Relaxed surfaces of AgZr5In3 (P63/mcm)

Miller indices refer to the conventional cell with roughly a = 8.8 Å, c = 5.9 Å. A slab's termination, or an adsorbate's site, needn't be the most stable one. Unless it was free, the lattice is the bulk crystal's, which may come from another functional.

A (10-10) slab (4 Ag, 12 In and 20 Zr atoms), relaxed in r2SCAN with the first 12 atoms held:
36
Lattice="5.9478 0 0 0 8.7585 0 0 0 27.9049" pbc="T T F"
In 1.487 2.783 12.32
In 4.461 5.976 12.32
Zr 0 0 12.557
Zr 2.974 0 12.557
Zr 4.461 3.071 12.82
Zr 1.487 5.687 12.82
In 4.461 1.186 15.085
Zr 1.487 1.764 15.085
Ag 0 4.379 15.085
Ag 2.974 4.379 15.085
Zr 4.461 6.995 15.085
In 1.487 7.572 15.085
In 1.487 3.009 7.365
In 4.461 5.749 7.365
Zr 4.461 2.827 7.632
Zr 1.487 5.931 7.632
Ag 0 0 7.654
Ag 2.974 0 7.654
Zr 1.487 1.341 9.776
Zr 4.461 7.417 9.776
Zr 0 4.379 9.953
Zr 2.974 4.379 9.953
In 4.461 1.568 10.272
In 1.487 7.19 10.272
Zr 4.461 3.043 17.405
Zr 1.487 5.715 17.405
Zr 0 0 17.71
Zr 2.974 0 17.71
In 1.487 2.802 17.78
In 4.461 5.957 17.78
Zr 0 4.379 20.001
Zr 2.974 4.379 20.001
In 4.461 1.654 20.098
In 1.487 7.105 20.098
Zr 1.487 1.275 20.265
Zr 4.461 7.484 20.265

A (0001) slab (8 Ag, 24 In and 40 Zr atoms), relaxed in r2SCAN with the first 30 atoms held:
72
Lattice="8.7585 0 0 0 15.1701 0 0 0 26.8956" pbc="T T F"
In 3.193 0 11.961
Zr 6.143 0 11.961
Zr 1.308 2.265 11.961
In 7.162 2.765 11.961
In 2.783 4.82 11.961
Zr 5.687 5.32 11.961
Zr 1.764 7.585 11.961
In 7.572 7.585 11.961
Zr 5.687 9.85 11.961
In 2.783 10.35 11.961
In 7.162 12.405 11.961
Zr 1.308 12.905 11.961
Ag 0 0 13.448
Zr 4.379 2.528 13.448
Zr 0 5.057 13.448
Ag 4.379 7.585 13.448
Zr 0 10.113 13.448
Zr 4.379 12.642 13.448
Zr 2.616 0 14.935
In 5.566 0 14.935
Zr 7.451 2.265 14.935
In 1.596 2.765 14.935
In 5.976 4.82 14.935
Zr 3.071 5.32 14.935
In 1.186 7.585 14.935
Zr 6.995 7.585 14.935
Zr 3.071 9.85 14.935
In 5.976 10.35 14.935
In 1.596 12.405 14.935
Zr 7.451 12.905 14.935
Zr 4.368 2.5 7.743
Ag 4.375 7.596 7.735
Zr 0.008 10.145 7.741
In 1.618 2.843 8.843
In 6.054 4.74 8.831
In 1.122 7.561 8.829
In 6.001 10.444 8.84
In 1.642 12.364 8.85
In 5.461 15.152 8.851
Zr 2.478 0.013 9.124
Zr 7.517 2.125 9.125
Zr 3.144 5.395 9.126
Zr 6.901 7.589 9.115
Zr 3.107 9.784 9.116
Zr 7.51 13.025 9.119
Zr 8.756 5.049 10.403
Zr 4.384 12.649 10.417
Zr 4.383 2.532 10.482
Zr 8.756 10.11 10.472
Ag 4.376 7.596 10.634
Ag 0.003 15.159 10.615
Ag 4.376 7.596 16.281
Ag 0.003 15.159 16.262
Zr 8.754 5.053 16.413
Zr 4.382 12.645 16.424
Zr 4.382 2.536 16.493
Zr 8.754 10.107 16.479
Zr 1.235 2.19 17.769
Zr 5.62 5.461 17.77
Zr 1.901 7.572 17.772
Zr 5.627 9.73 17.776
Zr 1.272 12.971 17.78
Zr 6.236 15.166 17.781
In 7.677 7.603 18.045
In 2.737 10.391 18.046
In 3.258 0.024 18.067
In 7.084 2.845 18.065
In 2.761 4.742 18.053
In 7.137 12.311 18.056
Zr 0.011 5.085 19.153
Zr 4.371 12.611 19.155
Ag 0.005 15.159 19.161

A (11-22) slab (10 Ag, 30 In and 50 Zr atoms), relaxed in r2SCAN with the first 24 atoms held:
90
Lattice="10.5871 0 0 0 15.1701 0 0 0 25.9682" pbc="T T F"
Zr 1.636 5.32 11.019
Zr 1.636 9.85 11.019
In 6.829 7.585 11.087
In 10.16 0 12.42
Zr 4.766 2.265 12.489
Zr 4.766 12.905 12.489
In 9.82 4.82 12.651
Zr 4.389 7.585 12.745
In 9.82 10.35 12.651
Ag 6.683 0 12.984
Zr 1.389 2.528 12.984
Zr 6.683 5.057 12.984
Ag 1.389 7.585 12.984
Zr 6.683 10.113 12.984
Zr 1.389 12.642 12.984
Zr 8.977 7.585 13.223
In 3.545 4.82 13.317
In 3.545 10.35 13.317
In 3.206 0 13.548
Zr 8.6 2.265 13.479
Zr 8.6 12.905 13.479
Zr 1.143 5.32 14.949
In 6.537 7.585 14.881
Zr 1.143 9.85 14.949
In 6.641 0 7.553
In 6.43 4.896 7.61
In 6.43 10.274 7.61
Zr 1.66 2.033 7.808
Zr 1.66 13.137 7.808
Ag 8.546 7.585 7.986
Ag 3.753 0 8.083
In 0.236 4.667 8.148
In 0.236 10.503 8.148
Zr 8.465 2.515 8.165
Zr 3.27 5.079 8.194
Zr 3.27 10.092 8.194
Zr 8.465 12.655 8.165
Zr 0.984 7.585 8.252
In 10.246 0 8.373
Zr 5.597 7.585 8.388
Zr 5.257 2.422 8.58
Zr 5.257 12.748 8.58
Zr 8.438 5.345 9.852
Zr 8.438 9.826 9.852
In 3.23 7.585 10.022
Zr 7.99 0 10.267
In 2.891 2.813 10.29
In 2.891 12.358 10.29
Zr 10.349 2.493 10.408
Zr 10.349 12.678 10.408
Zr 2.01 0 10.491
Ag 5.098 0 10.566
Zr 5.034 5.079 10.574
Zr 5.034 10.091 10.574
Ag 10.111 7.585 10.67
In 7.191 2.808 10.88
In 7.191 12.362 10.88
In 6.174 2.808 15.088
In 6.174 12.362 15.088
Ag 3.254 7.585 15.298
Ag 8.268 0 15.402
Zr 8.331 5.079 15.394
Zr 8.331 10.091 15.394
Zr 0.769 0 15.477
Zr 3.017 2.493 15.561
Zr 3.017 12.678 15.561
Zr 5.376 0 15.701
In 10.475 2.813 15.678
In 10.475 12.358 15.678
In 10.135 7.585 15.946
Zr 4.928 5.345 16.117
Zr 4.928 9.826 16.117
Zr 8.108 2.422 17.388
Zr 8.108 12.748 17.388
In 3.12 0 17.595
Zr 7.769 7.585 17.58
Zr 1.794 7.585 17.716
Zr 4.901 2.515 17.803
In 2.542 4.667 17.82
Zr 10.096 5.079 17.774
Zr 10.096 10.092 17.774
In 2.542 10.503 17.82
Zr 4.901 12.655 17.803
Ag 9.613 0 17.885
Ag 4.82 7.585 17.983
Zr 1.118 2.033 18.16
Zr 1.118 13.137 18.16
In 6.725 0 18.416
In 6.936 4.896 18.359
In 6.936 10.274 18.359

A (11-20) slab (6 Ag, 18 In and 30 Zr atoms), relaxed in r2SCAN with the first 24 atoms held:
54
Lattice="5.9478 0 0 0 15.1701 0 0 0 28.5934" pbc="T T F"
Zr 1.487 7.585 11.879
In 4.461 2.765 12.046
In 4.461 12.405 12.046
Zr 1.487 2.265 12.335
Zr 1.487 12.905 12.335
In 4.461 7.585 12.456
Ag 0 0 13.643
Ag 2.974 0 13.643
Zr 0 5.057 13.643
Zr 2.974 5.057 13.643
Zr 0 10.113 13.643
Zr 2.974 10.113 13.643
In 1.487 7.585 14.829
Zr 4.461 2.265 14.951
Zr 4.461 12.905 14.951
In 1.487 2.765 15.239
In 1.487 12.405 15.239
Zr 4.461 7.585 15.406
Zr 1.487 0 16.258
In 4.461 4.82 16.426
In 4.461 10.35 16.426
Zr 1.487 5.32 16.714
Zr 1.487 9.85 16.714
In 4.461 0 16.836
Zr 1.487 0 7.702
In 4.461 0 7.907
Zr 0.005 2.368 9.369
Zr 2.969 2.368 9.369
Ag -0.001 7.585 9.372
Ag 2.974 7.585 9.372
Zr 0.005 12.803 9.369
Zr 2.969 12.803 9.369
In 1.487 0 10.595
In 1.487 4.87 10.634
Zr 4.461 5.314 10.567
Zr 4.461 9.856 10.567
In 1.487 10.3 10.634
Zr 4.461 0 10.99
Zr 2.986 2.548 18.027
Zr 5.935 2.548 18.027
Zr 2.986 12.622 18.027
Zr 5.935 12.622 18.027
Ag 0.031 7.585 18.43
Ag 2.943 7.585 18.43
In 1.487 0 19.273
Zr 4.461 5.202 19.261
Zr 4.461 9.968 19.261
In 1.487 5.207 19.647
In 1.487 9.963 19.647
Zr 4.461 0 19.766
Zr 1.487 2.514 20.704
Zr 1.487 12.656 20.704
In 4.461 2.715 20.819
In 4.461 12.455 20.819
